Relaxed structures from a DFT study of phenol adsorbed on Si0.5Ge0.5(100)-(2×1), with one H on each dimer atom

They can include metastable forms and reference structures, such as a clean host or a free molecule. Learned potentials proposed many of the starting structures, and made any amorphous part.

A slab (C6Ge28H30OSi28), relaxed in r2SCAN+rVV10 with the first 32 atoms held:
93
Lattice="11.0667 0 0 0 11.0667 0 0 0 32" pbc="T T F"
H 3.598 0.842 5.015
H 9.121 0.841 5.006
H 4.704 1.916 5.021
H 10.257 1.954 5.036
H 0.807 3.582 5.037
H 6.372 3.599 5.017
H 1.93 4.685 5.029
H 7.483 4.721 5.046
H 9.133 6.326 5.044
H 3.584 6.371 5
H 4.724 7.489 5.036
H 10.237 7.505 5.044
H 0.831 9.102 5.049
H 6.342 9.119 5.042
H 1.928 10.234 5.017
H 7.467 10.225 5.018
Ge 2.767 0 5.959
Ge 8.3 0 5.959
Si 0 2.767 5.959
Ge 5.533 2.767 5.959
Ge 2.767 5.533 5.959
Si 8.3 5.533 5.959
Si 0 8.3 5.959
Si 5.533 8.3 5.959
Si 1.383 1.383 7.343
Ge 6.917 1.383 7.343
Si 4.15 4.15 7.343
Ge 9.683 4.15 7.343
Si 1.383 6.917 7.343
Si 6.917 6.917 7.343
Ge 4.15 9.683 7.343
Ge 9.683 9.683 7.343
Si 2.725 2.807 8.675
Si 0.053 5.512 8.701
Ge 5.534 5.533 8.722
Ge 2.753 8.277 8.742
Si 8.258 8.303 8.688
Si 5.549 11.048 8.714
Ge 11.064 0.045 8.761
Ge 8.331 2.741 8.787
Ge 4.12 1.386 9.985
Ge 9.668 6.899 9.982
Si 1.37 4.13 10.135
Si 6.932 4.162 10.063
Si 1.395 9.7 10.056
Si 9.714 1.399 10.229
Ge 4.161 6.919 10.223
Ge 6.904 9.666 10.167
Ge 5.53 2.779 11.372
Si 8.286 5.543 11.351
Ge 11.05 8.324 11.363
Si 2.77 11.057 11.352
Si 0.037 2.769 11.576
Ge 2.733 5.489 11.622
Si 5.539 8.303 11.639
Ge 8.335 11.059 11.633
Si 1.461 1.294 12.811
Si 6.993 6.834 12.833
Si 4.088 9.78 12.836
Ge 6.828 1.438 12.934
Ge 9.635 4.238 12.851
Ge 1.277 6.977 12.929
Si 9.771 9.607 12.908
Ge 4.229 4.082 12.964
Si 4.992 0.462 14.115
Ge 3.252 2.18 14.147
Si 6.083 5.078 14.111
Si 10.516 6.05 14.144
Ge 8.791 7.781 14.12
Ge 2.245 8.895 14.092
Si 0.494 10.608 14.056
Ge 7.782 3.322 14.157
H 5.34 0.041 15.505
H 5.783 5.508 15.498
H 10.855 5.657 15.542
H 8.359 8.153 15.547
H 0.167 11.008 15.457
H 2.799 2.499 15.578
H 8.191 2.982 15.599
H 2.618 8.595 15.562
H 2.392 6.812 16.33
O 2.548 5.907 16.63
H 4.216 7.942 17.101
C 3.772 5.841 17.224
C 4.572 6.966 17.413
H 3.578 3.729 17.489
C 4.22 4.588 17.633
C 5.832 6.826 17.982
H 6.452 7.704 18.118
C 5.48 4.463 18.2
C 6.298 5.576 18.37
H 5.828 3.484 18.508
H 7.282 5.471 18.807

A slab (C6Ge28H30OSi28), relaxed in r2SCAN+rVV10 with the first 32 atoms held:
93
Lattice="11.0667 0 0 0 11.0667 0 0 0 32" pbc="T T F"
H 3.598 0.842 5.015
H 9.121 0.841 5.006
H 4.704 1.916 5.021
H 10.257 1.954 5.036
H 0.807 3.582 5.037
H 6.372 3.599 5.017
H 1.93 4.685 5.029
H 7.483 4.721 5.046
H 9.133 6.326 5.044
H 3.584 6.371 5
H 4.724 7.489 5.036
H 10.237 7.505 5.044
H 0.831 9.102 5.049
H 6.342 9.119 5.042
H 1.928 10.234 5.017
H 7.467 10.225 5.018
Ge 2.767 0 5.959
Ge 8.3 0 5.959
Si 0 2.767 5.959
Ge 5.533 2.767 5.959
Ge 2.767 5.533 5.959
Si 8.3 5.533 5.959
Si 0 8.3 5.959
Si 5.533 8.3 5.959
Si 1.383 1.383 7.343
Ge 6.917 1.383 7.343
Si 4.15 4.15 7.343
Ge 9.683 4.15 7.343
Si 1.383 6.917 7.343
Si 6.917 6.917 7.343
Ge 4.15 9.683 7.343
Ge 9.683 9.683 7.343
Si 2.724 2.807 8.676
Si 0.052 5.513 8.701
Ge 5.533 5.533 8.721
Ge 2.753 8.276 8.74
Si 8.258 8.304 8.689
Si 5.549 11.049 8.714
Ge 11.062 0.046 8.761
Ge 8.33 2.74 8.787
Ge 4.12 1.387 9.987
Ge 9.668 6.9 9.982
Si 1.365 4.128 10.136
Si 6.931 4.162 10.062
Si 1.394 9.699 10.052
Si 9.711 1.399 10.23
Ge 4.162 6.919 10.221
Ge 6.906 9.672 10.169
Si 8.286 5.543 11.35
Si 2.77 11.051 11.348
Ge 5.532 2.778 11.375
Ge 11.05 8.326 11.363
Si 0.029 2.768 11.579
Ge 2.726 5.493 11.616
Si 5.538 8.308 11.635
Ge 8.337 11.064 11.643
Si 1.45 1.279 12.804
Si 6.994 6.839 12.824
Si 4.082 9.774 12.834
Ge 6.829 1.448 12.947
Ge 9.624 4.237 12.858
Ge 1.283 6.987 12.928
Si 9.777 9.607 12.915
Ge 4.227 4.091 12.958
Si 4.995 0.452 14.113
Ge 3.254 2.167 14.115
Si 6.064 5.105 14.114
Si 10.52 6.053 14.134
Ge 8.791 7.781 14.119
Ge 2.267 8.876 14.122
Si 0.51 10.59 14.068
Ge 7.763 3.341 14.179
H 5.322 0.041 15.51
H 5.725 5.588 15.475
H 10.862 5.657 15.533
H 8.356 8.147 15.547
H 0.172 11.012 15.461
H 2.773 2.465 15.553
H 8.18 2.999 15.617
H 2.669 8.543 15.568
H 4.195 2.353 16.993
H 2.931 4.25 17.098
O 5.049 2.633 17.347
C 3.849 4.729 17.421
H 2.981 6.683 17.508
C 5.006 3.972 17.597
C 3.882 6.099 17.653
C 6.181 4.58 18.031
C 5.056 6.718 18.066
H 7.066 3.971 18.169
H 5.079 7.786 18.242
C 6.199 5.948 18.261
H 7.118 6.418 18.591

A slab (C6Ge28H30OSi28), relaxed in r2SCAN+rVV10 with the first 32 atoms held:
93
Lattice="11.0667 0 0 0 11.0667 0 0 0 32" pbc="T T F"
H 3.598 0.842 5.015
H 9.121 0.841 5.006
H 4.704 1.916 5.021
H 10.257 1.954 5.036
H 0.807 3.582 5.037
H 6.372 3.599 5.017
H 1.93 4.685 5.029
H 7.483 4.721 5.046
H 9.133 6.326 5.044
H 3.584 6.371 5
H 4.724 7.489 5.036
H 10.237 7.505 5.044
H 0.831 9.102 5.049
H 6.342 9.119 5.042
H 1.928 10.234 5.017
H 7.467 10.225 5.018
Ge 2.767 0 5.959
Ge 8.3 0 5.959
Si 0 2.767 5.959
Ge 5.533 2.767 5.959
Ge 2.767 5.533 5.959
Si 8.3 5.533 5.959
Si 0 8.3 5.959
Si 5.533 8.3 5.959
Si 1.383 1.383 7.343
Ge 6.917 1.383 7.343
Si 4.15 4.15 7.343
Ge 9.683 4.15 7.343
Si 1.383 6.917 7.343
Si 6.917 6.917 7.343
Ge 4.15 9.683 7.343
Ge 9.683 9.683 7.343
Si 2.725 2.807 8.675
Si 0.05 5.513 8.704
Ge 5.531 5.534 8.719
Ge 2.753 8.277 8.741
Si 8.26 8.303 8.689
Si 5.55 11.047 8.716
Ge 11.065 0.045 8.759
Ge 8.332 2.741 8.786
Ge 4.118 1.385 9.986
Ge 9.666 6.901 9.989
Si 1.368 4.128 10.137
Si 6.931 4.164 10.056
Si 1.393 9.699 10.056
Si 9.717 1.399 10.226
Ge 4.16 6.916 10.221
Ge 6.907 9.665 10.17
Ge 5.537 2.776 11.366
Si 8.274 5.543 11.353
Ge 11.057 8.321 11.369
Si 2.768 11.055 11.352
Si 0.034 2.767 11.579
Ge 2.725 5.494 11.622
Si 5.536 8.3 11.637
Ge 8.345 11.059 11.632
Si 1.451 1.282 12.818
Ge 9.629 4.243 12.843
Si 6.987 6.838 12.843
Si 4.079 9.768 12.828
Ge 6.839 1.44 12.928
Ge 1.282 6.981 12.943
Si 9.781 9.608 12.912
Ge 4.233 4.086 12.951
Si 5.011 0.441 14.096
Ge 3.277 2.159 14.113
Si 6.072 5.078 14.124
Si 10.507 6.052 14.135
Ge 8.793 7.786 14.117
Ge 2.27 8.874 14.126
Si 0.511 10.587 14.075
Ge 7.784 3.326 14.16
H 5.344 0.039 15.494
H 5.728 5.487 15.516
H 10.802 5.64 15.527
H 8.367 8.156 15.546
H 0.169 11.006 15.467
H 2.866 2.453 15.575
H 8.197 2.98 15.601
H 2.691 8.555 15.568
H 3.079 4.195 16.358
O 2.957 5.105 16.659
H 1.201 3.136 17.111
C 1.737 5.215 17.255
C 0.888 4.124 17.434
H 2.022 7.315 17.541
C 1.343 6.483 17.678
C 10.704 4.312 18.01
H 10.047 3.461 18.139
C 0.092 6.656 18.25
C 10.295 5.577 18.414
H 10.855 7.647 18.57
H 9.319 5.722 18.859

A slab (C6Ge28H30OSi28), relaxed in r2SCAN+rVV10 with the first 32 atoms held:
93
Lattice="11.0667 0 0 0 11.0667 0 0 0 32" pbc="T T F"
H 3.598 0.842 5.015
H 9.121 0.841 5.006
H 4.704 1.916 5.021
H 10.257 1.954 5.036
H 0.807 3.582 5.037
H 6.372 3.599 5.017
H 1.93 4.685 5.029
H 7.483 4.721 5.046
H 9.133 6.326 5.044
H 3.584 6.371 5
H 4.724 7.489 5.036
H 10.237 7.505 5.044
H 0.831 9.102 5.049
H 6.342 9.119 5.042
H 1.928 10.234 5.017
H 7.467 10.225 5.018
Ge 2.767 0 5.959
Ge 8.3 0 5.959
Si 0 2.767 5.959
Ge 5.533 2.767 5.959
Ge 2.767 5.533 5.959
Si 8.3 5.533 5.959
Si 0 8.3 5.959
Si 5.533 8.3 5.959
Si 1.383 1.383 7.343
Ge 6.917 1.383 7.343
Si 4.15 4.15 7.343
Ge 9.683 4.15 7.343
Si 1.383 6.917 7.343
Si 6.917 6.917 7.343
Ge 4.15 9.683 7.343
Ge 9.683 9.683 7.343
Si 2.725 2.807 8.674
Si 0.05 5.514 8.703
Ge 5.533 5.533 8.721
Ge 2.753 8.277 8.742
Si 8.259 8.303 8.689
Si 5.553 11.046 8.713
Ge 11.065 0.044 8.761
Ge 8.333 2.739 8.786
Ge 4.123 1.384 9.98
Ge 9.667 6.901 9.988
Si 1.369 4.13 10.134
Si 6.933 4.161 10.058
Si 1.395 9.7 10.057
Si 9.715 1.396 10.229
Ge 4.162 6.919 10.222
Ge 6.908 9.666 10.171
Si 2.776 11.056 11.347
Ge 5.536 2.774 11.365
Si 8.281 5.54 11.353
Ge 11.052 8.325 11.369
Si 0.038 2.764 11.574
Ge 2.729 5.494 11.618
Si 5.537 8.307 11.641
Ge 8.341 11.057 11.64
Si 1.465 1.286 12.804
Ge 9.635 4.236 12.847
Si 6.987 6.833 12.838
Si 4.079 9.774 12.837
Ge 6.827 1.436 12.935
Ge 4.225 4.074 12.948
Ge 1.29 6.991 12.934
Si 9.788 9.617 12.922
Si 4.99 0.457 14.111
Ge 3.252 2.175 14.144
Si 6.068 5.072 14.112
Si 10.531 6.04 14.136
Ge 8.804 7.773 14.106
Ge 2.262 8.885 14.131
Si 0.516 10.611 14.073
Ge 7.781 3.321 14.158
H 0.175 0.021 15.437
H 5.342 0.041 15.502
H 5.728 5.49 15.505
H 10.852 5.631 15.534
H 8.348 8.124 15.54
H 2.818 2.514 15.579
H 8.192 2.983 15.602
H 2.682 8.53 15.563
H 9.873 7.82 17.037
O 10.786 8.01 17.285
H 8.809 9.808 17.394
C 10.896 9.333 17.595
C 9.8 10.192 17.613
C 9.987 0.473 17.896
H 9.132 1.138 17.9
H 1.938 9.128 17.882
C 1.103 9.816 17.888
C 1.276 0.097 18.165
C 0.19 0.968 18.164
H 2.27 0.47 18.382
H 0.334 2.02 18.377
